Relaxed point defects in ZnCd3S4 (Pmn21)

Each is one defect in a periodic cell, named by the atoms that it adds and removes. Nearby atoms may have rearranged, and its site needn't be the most stable one. Unless it was free, the lattice is the bulk crystal's, which may come from another functional.

One S vacancy (Cd18S23Zn6, charge +2), relaxed in r2SCAN:
47
Lattice="0 7.0482 -6.638 8.1379 0 -6.638 -8.1379 -7.0482 -6.638" pbc="T T T"
S 0.022 -1.23 -17.605
Cd -0.558 0.844 -16.438
S -3.999 1.193 -14.294
S 4.083 1.206 -14.259
S -0.054 -6.056 -14.058
S -1.891 -2.272 -14.076
S 1.945 -2.235 -14.011
S 0.011 1.027 -14.041
S 6.22 4.755 -13.993
Cd -2.067 -4.69 -13.359
Cd -4.059 -1.159 -13.348
Zn -0.005 -1.188 -13.273
Cd -2.013 2.367 -13.257
Cd 2.037 2.353 -13.303
S -0.06 -1.206 -10.948
S -2.238 -4.724 -10.811
S -4.056 -1.04 -10.787
S 2.166 2.273 -10.775
S 4.139 -1.018 -10.732
S -2.122 2.335 -10.728
S 5.991 2.271 -10.741
S 4.084 6.017 -10.71
Zn -4.12 -5.875 -10.009
Cd 0.029 1.181 -9.973
Zn 4.08 1.208 -9.975
Cd 6.098 4.658 -9.98
Cd -2.056 -2.377 -9.913
Cd -6.089 -2.283 -9.93
Cd 2.057 4.683 -9.947
Cd 2.011 -1.743 -9.759
Zn -3.55 0.891 -9.78
S 4.027 1.209 -7.646
S -1.908 -2.287 -7.402
S 1.94 -2.274 -7.365
S 0.014 1.008 -7.431
S 1.93 4.745 -7.403
Cd -6.148 -4.702 -7.327
Zn 0.024 5.838 -6.665
Zn -0.002 -1.177 -6.622
Cd -4.023 -1.135 -6.62
Cd 4.105 -1.098 -6.6
Cd -1.989 2.334 -6.626
Cd 2.015 2.335 -6.592
S 0.012 -1.266 -4.31
S 2.092 2.307 -4.017
Cd -0.06 1.058 -3.359
Cd -2.004 -2.314 -3.219

One S vacancy (Cd18S23Zn6, charge -2), relaxed in r2SCAN:
47
Lattice="0 7.0482 -6.638 8.1379 0 -6.638 -8.1379 -7.0482 -6.638" pbc="T T T"
S 0.005 -1.321 -17.654
S 1.921 2.192 -17.27
Cd -0.039 0.689 -15.766
S -3.777 1.318 -14.171
S 3.708 1.329 -14.17
S -1.951 -2.417 -14.052
S 1.943 -2.412 -14.068
S 6.189 4.761 -14.087
Zn -0.008 -1.046 -13.748
Cd -3.984 -1.051 -13.291
Cd -1.413 2.42 -13.25
Cd 1.325 2.427 -13.278
Cd -1.896 -4.797 -13.119
S -0.012 -1.112 -11.231
S 4.03 -1.033 -10.777
S 6 2.219 -10.776
S -4.066 -1.006 -10.725
S -2.268 2.266 -10.682
S 2.166 2.275 -10.714
S 4.109 6.043 -10.724
S -1.93 -4.842 -10.582
Cd 1.931 -2.36 -10.088
Cd -1.961 -2.324 -10.056
Cd -6.086 -2.383 -9.985
Cd -0.047 1.143 -10.026
Cd 6.113 4.641 -9.969
Cd 2.064 4.695 -9.993
Zn -3.927 -5.826 -9.876
Zn -4.229 1.238 -9.884
Zn 4.064 1.166 -9.947
S 4.143 1.253 -7.6
S -1.962 -2.135 -7.492
S 1.912 -2.144 -7.521
S -8.031 -6.06 -7.445
S -0.061 1.14 -7.437
S 1.992 4.796 -7.436
Cd -4.132 -1.058 -6.727
Zn -0.015 -1.099 -6.733
Cd 4.051 -1.107 -6.655
Cd -2.231 2.314 -6.711
Cd 2.049 2.357 -6.666
Zn 0.015 5.815 -6.672
Cd -5.955 -4.803 -6.527
S 0.001 -1.236 -4.363
S 2.239 2.22 -4.1
Cd -2.081 -2.358 -3.368
Cd 0.038 1.105 -3.354

One S vacancy (Cd18S23Zn6, charge +1, atomic moments summing to 0.4 μB), relaxed in r2SCAN:
47
Lattice="0 7.0482 -6.638 8.1379 0 -6.638 -8.1379 -7.0482 -6.638" pbc="T T T"
S 0.024 -1.122 -17.58
Cd -0.055 1.227 -16.626
S -4.067 1.234 -14.249
S 4.067 1.216 -14.236
S -0.046 -6.039 -14.051
S -1.919 -2.272 -14.087
S 0.014 1.04 -14.092
S 1.929 -2.222 -14.013
S 6.217 4.758 -14.009
Cd -2.067 -4.682 -13.31
Zn -0.036 -1.161 -13.286
Cd -4.066 -1.135 -13.339
Cd -2.007 2.353 -13.284
Cd 2.001 2.377 -13.274
S -0.02 -1.225 -10.961
S -2.199 -4.721 -10.764
S -4.103 -1.005 -10.772
S 4.01 -1.095 -10.681
S -2.091 2.312 -10.728
S 2.181 2.284 -10.747
S 5.979 2.28 -10.712
S 4.064 6.042 -10.735
Zn -4.091 -5.855 -9.968
Cd 1.955 -2.524 -10.019
Cd -2.066 -2.332 -9.956
Cd 0.075 1.113 -9.957
Zn 4.06 1.149 -9.953
Cd 2.049 4.703 -9.951
Cd 6.108 4.725 -10
Cd -6.128 -2.31 -9.929
Zn -3.635 0.966 -9.792
S 4.043 1.213 -7.627
S 1.926 -2.292 -7.462
S -1.923 -2.281 -7.417
S 0.002 1.01 -7.414
S 1.923 4.759 -7.403
Cd -6.175 -4.669 -6.922
Zn 0.014 -1.198 -6.651
Cd -4.028 -1.126 -6.573
Cd 4.061 -1.123 -6.649
Cd -2.001 2.34 -6.608
Cd 2.017 2.337 -6.61
Zn 0.011 5.849 -6.64
S 0.001 -1.244 -4.318
S 2.119 2.307 -4.052
Cd -0.028 1.095 -3.351
Cd -2.043 -2.307 -3.262

One S vacancy (Cd18S23Zn6, charge -1, atomic moments summing to 0.5 μB), relaxed in r2SCAN:
47
Lattice="0 7.0482 -6.638 8.1379 0 -6.638 -8.1379 -7.0482 -6.638" pbc="T T T"
S 0.001 -1.198 -17.568
S 1.98 2.208 -17.272
Cd -0.011 0.867 -15.835
S -3.837 1.324 -14.2
S 3.803 1.28 -14.221
S 0.075 -6.022 -14.066
S -1.945 -2.342 -14.064
S 1.96 -2.34 -14.072
S 6.202 4.771 -14.059
Zn 0.009 -1.156 -13.551
Cd -1.473 2.287 -13.357
Cd 1.44 2.286 -13.392
Cd -4.037 -1.045 -13.301
Cd -1.954 -4.764 -13.164
S -0.001 -1.126 -11.155
S 4.051 -1.038 -10.764
S -2.195 2.275 -10.771
S 2.122 2.276 -10.8
S 5.983 2.255 -10.756
S -4.051 -1.012 -10.738
S 4.071 6.041 -10.733
S -1.977 -4.836 -10.614
Cd -6.091 -2.355 -9.997
Cd 1.974 -2.356 -10.047
Cd -1.982 -2.343 -10.034
Cd -0.034 1.152 -9.976
Zn 4.031 1.179 -9.99
Cd 2.038 4.683 -9.983
Cd 6.096 4.682 -9.991
Zn -3.977 -5.836 -9.91
Zn -4.149 1.224 -9.943
S 4.101 1.245 -7.632
S -1.914 -2.247 -7.465
S 1.902 -2.244 -7.478
S -0.058 1.094 -7.416
S 1.951 4.793 -7.416
Cd -4.051 -1.088 -6.7
Zn -0.003 -1.142 -6.696
Cd 4.036 -1.118 -6.664
Cd -2.19 2.33 -6.68
Cd 2.032 2.352 -6.647
Zn 0.005 5.87 -6.623
Cd -6.001 -4.76 -6.543
S -0.004 -1.219 -4.342
S 2.2 2.253 -4.088
Cd -2.058 -2.364 -3.346
Cd 0.01 1.119 -3.34

One Cd vacancy (Cd17S24Zn6, charge -1, atomic moments summing to 0.7 μB), relaxed in r2SCAN:
47
Lattice="0 7.0482 -6.638 8.1379 0 -6.638 -8.1379 -7.0482 -6.638" pbc="T T T"
S -0.011 -1.095 -17.584
S 2.097 2.194 -17.321
S 4.079 1.225 -14.272
S -0.004 0.977 -14.195
S 0.008 -6.019 -14.075
S 6.219 4.77 -14.059
S -1.918 -2.303 -14.033
S 1.91 -2.296 -14.039
Cd -4.048 -1.106 -13.285
Zn -0.003 -1.119 -13.275
Cd -1.947 2.263 -13.326
Cd 1.936 2.269 -13.338
Cd -2.001 -4.725 -13.197
S 0.018 -1.258 -10.932
S 2.149 2.29 -10.754
S -2.134 -4.832 -10.701
S -4.027 -1.025 -10.727
S 4.06 -1.014 -10.74
S -2.113 2.28 -10.746
S 5.982 2.342 -10.722
S 4.042 6.043 -10.733
Zn -4.073 -5.813 -9.985
Cd 2.062 -2.456 -9.974
Cd -2.029 -2.431 -9.957
Cd -6.14 -2.227 -9.955
Cd 0.013 1.094 -9.981
Zn -4.087 1.233 -9.996
Zn 4.063 1.199 -9.968
Cd 2.028 4.706 -9.957
Cd 6.136 4.802 -9.952
S -4.09 -5.816 -7.637
S 4.08 1.225 -7.63
S -1.925 -2.304 -7.398
S 1.934 -2.3 -7.409
S 0.007 1.023 -7.416
S 1.92 4.778 -7.404
Zn 0.006 -1.201 -6.663
Cd -4.078 -1.126 -6.667
Cd 4.065 -1.125 -6.645
Cd -2.03 2.345 -6.636
Cd 2.036 2.349 -6.634
Zn -0.004 5.88 -6.593
Cd -6.108 -4.716 -6.533
S -0.005 -1.2 -4.318
S 2.116 2.356 -4.082
Cd -2.053 -2.347 -3.338
Cd -0.018 1.145 -3.33

One interstitial S atom (Cd18S25Zn6, charge -2), loosely relaxed in r2SCAN:
49
Lattice="0 7.0482 -6.638 8.1379 0 -6.638 -8.1379 -7.0482 -6.638" pbc="T T T"
S -0.093 -1.216 -17.669
S 1.922 1.948 -17.157
Cd -0.226 1.005 -16.395
S -4.084 1.127 -14.386
S 1.754 -2.206 -14.225
S 4.057 1.145 -14.211
S 6.219 4.737 -14.172
S 0.077 -5.984 -14.082
S -1.972 -2.266 -14.063
S -0.131 1.089 -13.871
Cd -1.904 -4.671 -13.25
Zn -0.042 -1.154 -13.297
Cd -4.11 -1.11 -13.302
Cd 2.02 2.326 -13.288
Cd -2.167 2.428 -13.12
S 0.167 -1.379 -10.991
S -4.037 -1.079 -10.772
S 6.038 2.382 -10.781
S 4.017 6.01 -10.848
S -2.199 -4.782 -10.746
S 2.151 2.369 -10.719
S 4.102 -0.672 -10.521
S -1.921 1.993 -10.445
Cd 2.295 -2.535 -10.133
Cd -6.153 -2.281 -10.053
Zn -4.124 -5.9 -10.032
Cd -1.955 -2.339 -10.013
Cd 1.962 4.77 -9.977
Cd 6.043 4.757 -9.964
Cd 0.229 0.896 -9.878
Zn -4.073 1.143 -9.945
Zn 4.109 1.449 -9.854
S 2.026 -2.323 -7.511
S -1.747 -2.228 -7.544
S 4.121 1.352 -7.527
S 1.875 4.797 -7.431
S 0.108 1.013 -7.33
Cd 4.117 -1.096 -6.786
Zn 0.127 -1.232 -6.696
Cd -2.006 2.315 -6.728
Zn -0.072 5.902 -6.715
Cd -6.019 -4.624 -6.551
Cd -4.061 -1.185 -6.567
Cd 2.05 2.417 -6.59
S -4.094 -3.382 -5.379
S -0.081 -1.24 -4.352
S 2.1 2.297 -4.078
Cd -2.211 -2.475 -3.521
Cd -0.047 1.098 -3.355

One interstitial S atom (Cd18S25Zn6, charge -1, atomic moments summing to 0.7 μB), relaxed in r2SCAN:
49
Lattice="0 7.0482 -6.638 8.1379 0 -6.638 -8.1379 -7.0482 -6.638" pbc="T T T"
S -0.067 -1.23 -17.668
S 2.01 1.954 -17.227
Cd -0.178 1 -16.464
S -4.09 1.178 -14.333
S 1.788 -2.197 -14.221
S 4.066 1.188 -14.218
S 0.043 -5.989 -14.084
S -1.963 -2.265 -14.061
S 6.21 4.747 -14.13
S -0.118 1.094 -13.94
Cd -1.954 -4.679 -13.263
Cd -4.101 -1.106 -13.301
Zn -0.039 -1.143 -13.316
Cd 2.002 2.327 -13.29
Cd -2.165 2.422 -13.099
S 0.125 -1.374 -10.996
S -4.022 -1.097 -10.764
S 6.071 2.385 -10.778
S 4.027 6.017 -10.815
S -2.185 -4.793 -10.743
S 2.164 2.342 -10.734
S 4.133 -0.724 -10.589
S -1.927 2.024 -10.5
Cd -6.136 -2.31 -10.065
Zn -4.115 -5.89 -10.003
Cd 2.204 -2.492 -10.048
Cd -1.971 -2.369 -9.981
Cd 1.985 4.747 -9.973
Cd 6.057 4.763 -9.958
Cd 0.219 0.906 -9.898
Zn -4.025 1.093 -9.924
Zn 4.144 1.442 -9.925
S 4.112 1.304 -7.598
S 1.984 -2.311 -7.479
S -1.836 -2.237 -7.48
S 0.091 1.012 -7.359
S 1.891 4.786 -7.43
Zn 0.071 -1.214 -6.681
Cd 4.096 -1.102 -6.741
Cd -1.986 2.326 -6.705
Zn -0.047 5.895 -6.714
Cd -6.081 -4.624 -6.601
Cd -4.102 -1.14 -6.618
Cd 2.062 2.391 -6.617
S -4.189 -3.318 -5.263
S -0.06 -1.246 -4.345
S 2.12 2.283 -4.096
Cd -2.139 -2.463 -3.43
Cd -0.02 1.093 -3.353

One interstitial Cd atom (Cd19S24Zn6, charge +2), relaxed in r2SCAN:
49
Lattice="0 7.0482 -6.638 8.1379 0 -6.638 -8.1379 -7.0482 -6.638" pbc="T T T"
S 0.068 -1.184 -17.539
S 2.126 2.247 -17.372
Cd -0.299 1.257 -16.817
Cd 2.059 0.02 -15.544
S -4.047 1.216 -14.291
S 4.062 1.224 -14.32
S 0.069 1.011 -14.159
S -1.937 -2.256 -14.062
S 1.965 -2.247 -14.107
S -0.015 -6.018 -14.034
S 6.232 4.771 -14.037
Cd -2.07 -4.686 -13.37
Cd -2.031 2.379 -13.361
Zn -0.04 -1.218 -13.269
Cd -4.091 -1.128 -13.309
Cd 2.043 2.468 -13.196
S 0.004 -1.24 -10.976
S -2.342 -4.641 -10.823
S -2.015 2.33 -10.829
S 4.11 5.987 -10.751
S 4.081 -1.052 -10.719
S -4.161 -0.984 -10.717
S 2.168 2.285 -10.713
S 5.991 2.277 -10.741
Cd -6.108 -2.666 -10.1
Zn -3.881 1.318 -10.1
Zn -4.104 -5.939 -9.981
Cd -2.072 -2.255 -9.971
Cd 2.038 -2.344 -9.962
Cd 0.056 1.088 -9.981
Zn 4.076 1.169 -9.991
Cd 6.118 4.69 -9.962
Cd 2.068 4.715 -9.938
S 4.06 1.2 -7.676
S -1.869 -2.278 -7.459
S -0.034 0.997 -7.457
S 1.948 -2.249 -7.441
S 1.92 4.758 -7.393
Cd -6.1 -4.767 -6.67
Cd 4.093 -1.106 -6.652
Cd 2.008 2.306 -6.738
Zn 0.039 -1.181 -6.644
Cd -3.933 -1.145 -6.57
Cd -1.944 2.382 -6.61
Zn 0.017 5.863 -6.64
S 0.028 -1.262 -4.33
S 2.091 2.072 -4.186
Cd -2.004 -2.319 -3.294
Cd -0.082 1.036 -3.311

One interstitial Zn atom (Cd18S24Zn7, charge +2), relaxed in r2SCAN:
49
Lattice="0 7.0482 -6.638 8.1379 0 -6.638 -8.1379 -7.0482 -6.638" pbc="T T T"
S 0.088 -1.177 -17.579
S 2.097 2.233 -17.335
Cd -0.295 1.209 -16.422
S -4.063 1.23 -14.244
S 4.083 1.238 -14.206
S -1.867 -2.319 -14.05
S 0.049 -6.033 -14.025
S 1.951 -2.232 -13.987
S -0.002 1.041 -13.973
S 6.213 4.754 -14.009
Cd -3.994 -1.156 -13.397
Cd -2.013 -4.755 -13.321
Zn -0.003 -1.174 -13.275
Cd -2.04 2.365 -13.227
Cd 2.044 2.362 -13.233
Zn -6.139 0.012 -11.153
S -0.046 -1.208 -10.951
S -2.261 -4.719 -10.779
S -4.134 -0.985 -10.759
S 4.09 -1.043 -10.718
S -2.106 2.313 -10.705
S 2.168 2.272 -10.71
S 6.028 2.258 -10.718
S 4.108 6.016 -10.729
Zn 4.083 1.176 -9.969
Cd 2.057 4.694 -9.964
Zn -4.106 -5.902 -9.934
Cd -1.973 -2.391 -9.884
Cd 2.011 -2.149 -9.887
Cd 0.024 1.14 -9.94
Cd 5.995 4.613 -9.906
Cd -6.084 -2.608 -9.808
Zn -3.937 1.294 -9.835
S 4.082 1.209 -7.646
S -1.924 -2.282 -7.396
S 1.927 -2.291 -7.393
S 0.013 1.005 -7.413
S 1.954 4.769 -7.4
Cd -6.097 -4.639 -6.67
Cd 2.039 2.329 -6.687
Zn -0.003 5.831 -6.726
Zn 0.011 -1.185 -6.633
Cd -4.02 -1.093 -6.608
Cd 4.073 -1.112 -6.645
Cd -1.977 2.335 -6.617
S 0.014 -1.255 -4.31
S 2.131 2.184 -4.131
Cd -2.018 -2.322 -3.266
Cd -0.011 1.055 -3.307

S in place of one Cd atom (Cd17S25Zn6, charge +2), loosely relaxed in r2SCAN:
48
Lattice="0 7.0482 -6.638 8.1379 0 -6.638 -8.1379 -7.0482 -6.638" pbc="T T T"
S -0.036 -0.921 -17.348
S 2.264 2.23 -17.347
S -0.054 0.998 -16.498
S -0.041 0.863 -14.475
S -4.055 1.187 -14.284
S 4.106 1.197 -14.278
S 0.009 -5.952 -14.056
S -1.983 -2.353 -14.019
S 2 -2.312 -14.002
S 6.212 4.783 -13.976
Zn -0.005 -1.471 -13.311
Cd -4.093 -1.122 -13.253
Cd -2.136 2.428 -13.289
Cd 2.25 2.487 -13.26
Cd -2.073 -4.785 -13.25
S 0.022 -1.217 -11.03
S -2.063 2.302 -10.776
S 2.132 2.281 -10.767
S 3.997 6.037 -10.76
S -2.247 -4.82 -10.707
S -4.011 -1.02 -10.73
S 4.104 -1.018 -10.707
S 5.986 2.338 -10.735
Zn -4.19 -5.874 -9.973
Cd -1.988 -2.362 -9.988
Cd 2.063 -2.368 -10.025
Cd 0.024 1.091 -9.963
Zn -3.948 1.178 -9.969
Zn 4.068 1.198 -9.986
Cd -5.968 -2.32 -9.867
Cd 1.994 4.697 -9.924
Cd 5.926 4.706 -9.889
S 4.028 1.24 -7.654
S -1.891 -2.279 -7.456
S 1.902 -2.262 -7.477
S 0.002 1.007 -7.436
S 1.89 4.785 -7.352
Zn -0.015 5.953 -6.811
Cd 4.034 -1.09 -6.679
Cd -6.07 -4.751 -6.586
Zn 0.006 -1.183 -6.632
Cd -3.994 -1.107 -6.592
Cd -1.985 2.332 -6.633
Cd 1.995 2.338 -6.635
S -0.002 -1.196 -4.308
S 2.081 2.362 -4.09
Cd -2.012 -2.332 -3.27
Cd -0.036 1.142 -3.341

S in place of one Cd atom (Cd17S25Zn6, charge +1, atomic moments summing to 0.7 μB), loosely relaxed in r2SCAN:
48
Lattice="0 7.0482 -6.638 8.1379 0 -6.638 -8.1379 -7.0482 -6.638" pbc="T T T"
S 2.268 2.309 -17.357
S -0.006 -0.994 -17.113
S -0.084 0.831 -16.232
S -4.073 1.182 -14.328
S 4.118 1.192 -14.298
S 0 -5.963 -14.059
S 0.012 0.843 -14.118
S -1.966 -2.341 -13.991
S 1.995 -2.339 -13.974
S 6.203 4.757 -14.046
Cd 2.123 2.365 -13.354
Cd -4.078 -1.106 -13.258
Cd -2.097 2.351 -13.324
Cd -2.091 -4.775 -13.235
Zn 0.012 -1.418 -13.246
S 0.027 -1.22 -10.958
S -2.305 -4.718 -10.759
S -2.045 2.292 -10.792
S 2.137 2.286 -10.813
S 4.025 6.072 -10.788
S -4.031 -0.97 -10.738
S 4.108 -0.976 -10.73
S 5.971 2.376 -10.744
Zn -4.174 -5.809 -10.027
Cd 2.091 -2.351 -10.006
Cd -2.027 -2.348 -9.989
Cd 0.04 1.106 -9.962
Zn -3.985 1.245 -9.998
Zn 4.062 1.229 -9.999
Cd 2.034 4.7 -10.018
Cd 5.935 4.741 -9.86
Cd -5.938 -2.313 -9.84
S 4.027 1.226 -7.673
S -1.89 -2.305 -7.439
S 1.914 -2.289 -7.449
S 0.004 1.005 -7.43
S 1.931 4.76 -7.433
Zn 0.001 5.905 -7.111
Cd 4.042 -1.103 -6.693
Cd -6.053 -4.77 -6.557
Zn 0.011 -1.197 -6.642
Cd -4.003 -1.123 -6.62
Cd -2 2.32 -6.641
Cd 2.006 2.329 -6.641
S -0.002 -1.17 -4.306
S 2.047 2.383 -4.106
Cd -2.039 -2.347 -3.353
Cd -0.056 1.183 -3.344

S in place of one Zn atom (Cd18S25Zn5, charge +4), loosely relaxed in r2SCAN:
48
Lattice="0 7.0482 -6.638 8.1379 0 -6.638 -8.1379 -7.0482 -6.638" pbc="T T T"
S 0.014 -1.21 -17.638
S 2.119 2.267 -17.34
Cd 0.005 1.072 -16.672
S 4.081 1.216 -14.29
S 0.024 -6.05 -14.11
S 1.73 -2.119 -13.965
S 6.179 4.765 -14
S -1.615 -2.142 -13.933
S 0.041 0.765 -13.92
S -0.014 -1.195 -13.275
Cd -4.341 -0.93 -13.19
Cd -2.156 2.417 -13.175
Cd 2.246 2.443 -13.168
Cd -2.031 -5.088 -13.141
S 0.041 -1.183 -11.199
S -2.117 -4.791 -10.662
S -4.073 -1.016 -10.701
S 4.098 -1.019 -10.735
S 5.989 2.233 -10.741
S -2.17 2.292 -10.704
S 2.169 2.284 -10.7
S 4.041 6.056 -10.735
Cd 6.05 4.669 -10.371
Cd -6.123 -2.373 -10.111
Zn -4.092 -5.863 -9.96
Cd -2.115 -2.386 -10.015
Zn -4.077 1.189 -9.955
Cd 2.028 4.725 -9.963
Cd 2.221 -2.411 -9.929
Zn 4.073 1.181 -9.943
Cd 0.001 1.328 -9.924
S -4.097 -5.744 -7.629
S 4.04 1.245 -7.625
S -1.878 -2.331 -7.507
S 1.867 -2.316 -7.461
S 0.013 0.976 -7.45
S 1.933 4.728 -7.425
Cd 4.002 -1.111 -6.67
Cd -1.979 2.326 -6.664
Zn 0.009 5.828 -6.722
Cd -6.183 -4.78 -6.574
Zn -0.008 -1.195 -6.635
Cd -3.826 -1.002 -6.574
Cd 1.999 2.322 -6.599
S -0.011 -1.253 -4.338
S 2.144 2.274 -4.056
Cd -0.009 1.082 -3.386
Cd -2.015 -2.322 -3.251

S in place of one Zn atom (Cd18S25Zn5, charge +3, atomic moments summing to 0.7 μB), loosely relaxed in r2SCAN:
48
Lattice="0 7.0482 -6.638 8.1379 0 -6.638 -8.1379 -7.0482 -6.638" pbc="T T T"
S 0.062 -1.247 -17.599
S 2.097 2.276 -17.327
Cd -0.011 1.059 -16.669
S 4.076 1.215 -14.252
S 0.031 -6.056 -14.08
S 6.212 4.757 -14.012
S -1.808 -2.119 -13.923
S -0.104 0.869 -13.916
Cd -2.003 -4.941 -13.203
S -0.136 -1.124 -13.227
Cd -4.239 -1.022 -13.231
Cd -2.198 2.415 -13.185
Cd 2.157 2.396 -13.206
S -0.097 -1.112 -11.159
S 4.076 -0.991 -10.756
S -2.125 -4.785 -10.697
S -4.071 -0.975 -10.728
S -2.215 2.349 -10.698
S 2.14 2.284 -10.714
S 5.997 2.27 -10.687
S 4.083 6.008 -10.745
Cd 6.115 4.698 -10.154
Zn -4.092 -5.892 -10.014
Cd -6.056 -2.407 -10.035
Cd -2.18 -2.395 -9.962
Cd 2.18 -2.378 -9.968
Cd 2.038 4.727 -9.976
Zn -4.097 1.215 -9.919
Zn 4.062 1.193 -9.949
Cd -0.051 1.367 -9.919
S -4.071 -5.826 -7.683
S 4.065 1.243 -7.628
S -5.923 -2.431 -7.493
S -1.832 -2.327 -7.479
S 1.904 -2.306 -7.467
S -0.02 0.993 -7.444
S 1.931 4.735 -7.437
Cd 4.055 -1.121 -6.671
Cd 1.997 2.32 -6.654
Zn 0.015 5.833 -6.678
Cd -6.114 -4.806 -6.593
Zn 0.031 -1.187 -6.637
Cd -3.904 -1.094 -6.637
Cd -2.009 2.34 -6.603
S -0.002 -1.235 -4.334
S 2.151 2.244 -4.124
Cd 0.009 1.094 -3.357
Cd -2.036 -2.271 -3.262

Cd in place of one S atom (Cd19S23Zn6, charge +4), relaxed in r2SCAN:
48
Lattice="0 7.0482 -6.638 8.1379 0 -6.638 -8.1379 -7.0482 -6.638" pbc="T T T"
S -0.018 -1.206 -17.506
Cd -0.001 1.109 -16.559
S -3.756 1.101 -14.367
S 4.021 1.288 -14.255
S 0.034 -5.967 -14.004
S 1.935 -2.324 -13.973
Zn 0.047 -1.043 -13.987
S 0.021 1.155 -14.048
S 6.239 4.804 -14.004
S -1.809 -2.375 -13.888
Cd -4.052 -1.179 -13.285
Cd -1.985 2.437 -13.169
Cd 2.046 2.395 -13.177
Cd 0.015 -3.623 -12.33
S -2.05 -4.677 -10.885
S 2.008 -4.645 -10.926
S -4.104 -0.942 -10.752
S 4.058 -0.975 -10.739
S 2.114 2.312 -10.681
S -2.205 2.386 -10.681
S 4.132 6.002 -10.694
S 5.955 2.247 -10.619
Zn -4.047 -5.915 -10.036
Cd -6.107 -2.322 -9.977
Zn -3.981 1.179 -9.883
Zn 3.996 1.193 -9.922
Cd 6.098 4.643 -9.935
Cd 2.071 4.76 -9.912
Cd -2.514 -2.52 -9.72
Cd 2.472 -2.518 -9.699
Cd -0.046 1.691 -9.666
S 3.78 1.099 -7.624
S -1.947 -2.228 -7.357
S 1.923 4.806 -7.367
S 1.876 -2.272 -7.346
S -0.077 1.091 -7.284
Cd -5.795 -4.923 -6.942
Cd 5.852 2.038 -6.894
Cd 4.066 -1.201 -6.575
Zn -0.01 -1.119 -6.615
Cd -4.064 -1.016 -6.607
Zn 0.01 5.878 -6.574
Cd -2.104 2.414 -6.521
Cd 1.936 2.428 -6.503
S 0.037 -1.211 -4.302
S 2.194 2.304 -3.979
Cd -2.014 -2.199 -3.258
Cd 0.001 1.112 -3.344

Cd in place of one S atom (Cd19S23Zn6, charge -2), relaxed in r2SCAN:
48
Lattice="0 7.0482 -6.638 8.1379 0 -6.638 -8.1379 -7.0482 -6.638" pbc="T T T"
S 0.044 -1.149 -17.571
Cd 0.331 1.248 -16.322
S -3.764 1.228 -14.25
S 3.734 1.331 -14.183
S -2.022 -2.668 -14.056
S 1.862 -2.309 -14.05
Cd -1.078 0.71 -14.009
S 6.237 4.827 -13.902
Cd 1.273 2.353 -13.798
Cd -3.933 -1.121 -13.289
Cd -1.997 -5.013 -13.208
Zn -0.166 -1.469 -13.214
Cd -1.165 2.987 -12.513
S 2.336 -4.704 -10.935
S -0.003 -1.339 -10.864
S 2.152 2.235 -10.881
S 6.012 2.266 -10.791
S -2.061 -4.855 -10.709
S -4.016 -1.02 -10.711
S 4.072 -0.992 -10.712
S 4.087 5.976 -10.668
S -2.129 2.365 -10.186
Cd -6.089 -2.302 -9.957
Cd 0.08 1.066 -9.972
Zn 4.033 1.241 -9.995
Cd 2.05 4.578 -9.983
Cd 6.185 4.685 -9.953
Zn -3.984 -5.903 -9.911
Cd -2.06 -2.465 -9.87
Cd 2.085 -2.389 -9.919
Zn -4.107 1.185 -9.861
S 4.026 1.167 -7.655
S -8.005 -6.073 -7.461
S 1.918 -2.14 -7.402
S -2.02 -2.049 -7.354
S 0.001 1.155 -7.369
S 2.006 4.772 -7.417
Cd -5.899 -4.741 -6.805
Cd -2.197 2.315 -6.758
Zn -0.007 -1.044 -6.691
Cd 4.049 -1.124 -6.565
Cd -4.21 -1.004 -6.624
Cd 2.08 2.375 -6.582
Zn 0.103 5.848 -6.6
S 0.016 -1.248 -4.313
S 2.215 2.275 -4.034
Cd 0.014 1.121 -3.367
Cd -2.06 -2.18 -3.142

Cd in place of one S atom (Cd19S23Zn6, charge -4), relaxed in r2SCAN:
48
Lattice="0 7.0482 -6.638 8.1379 0 -6.638 -8.1379 -7.0482 -6.638" pbc="T T T"
S -0.073 -0.912 -17.644
S 2.562 2.344 -17.197
S -1.984 -2.092 -14.251
S 0.013 1.308 -14.318
S 1.941 -2.115 -14.194
S 4.159 1.168 -14.224
S -0.03 -5.984 -14.069
S 6.227 4.724 -14.042
Cd -4.114 -1.082 -13.346
Zn -0.023 -0.757 -13.25
Cd -2.085 2.254 -13.211
Cd 2.096 2.305 -13.227
Cd -1.875 -4.398 -13.051
Cd -0.012 -2.642 -11.502
S -4.163 -1.09 -10.823
S 5.986 2.389 -10.778
S -1.839 2.066 -10.678
S 2.088 2.092 -10.686
S 3.921 6.05 -10.74
S -2.539 -4.735 -10.579
S 4.328 -0.974 -10.597
Cd -0.008 -0.087 -10.491
Cd 0.009 -5.347 -10.228
Cd -6.246 -2.234 -10.053
Cd 6.07 4.866 -10.096
Zn -3.826 1.04 -9.973
Cd 2.036 4.504 -10
Zn 4.104 1.243 -9.923
Zn -4.342 -5.865 -9.85
Cd 2.054 -2.054 -9.822
Cd -2.004 -2.096 -9.727
S 0.057 0.909 -7.578
S 4.225 1.37 -7.57
S -4.288 -5.725 -7.511
S 1.88 4.721 -7.432
S 2.031 -2.276 -7.201
S -1.961 -2.316 -7.12
Cd 4.146 -0.998 -6.653
Cd -1.878 2.236 -6.685
Cd 1.993 2.243 -6.696
Zn -0.01 5.908 -6.679
Zn 0.037 -1.187 -6.572
Cd -4.119 -1.132 -6.488
Cd -6.297 -4.44 -6.382
S 0.046 -1.228 -4.225
S 1.949 2.335 -4.137
Cd -1.947 -2.565 -3.357
Cd -0.11 1.124 -3.299
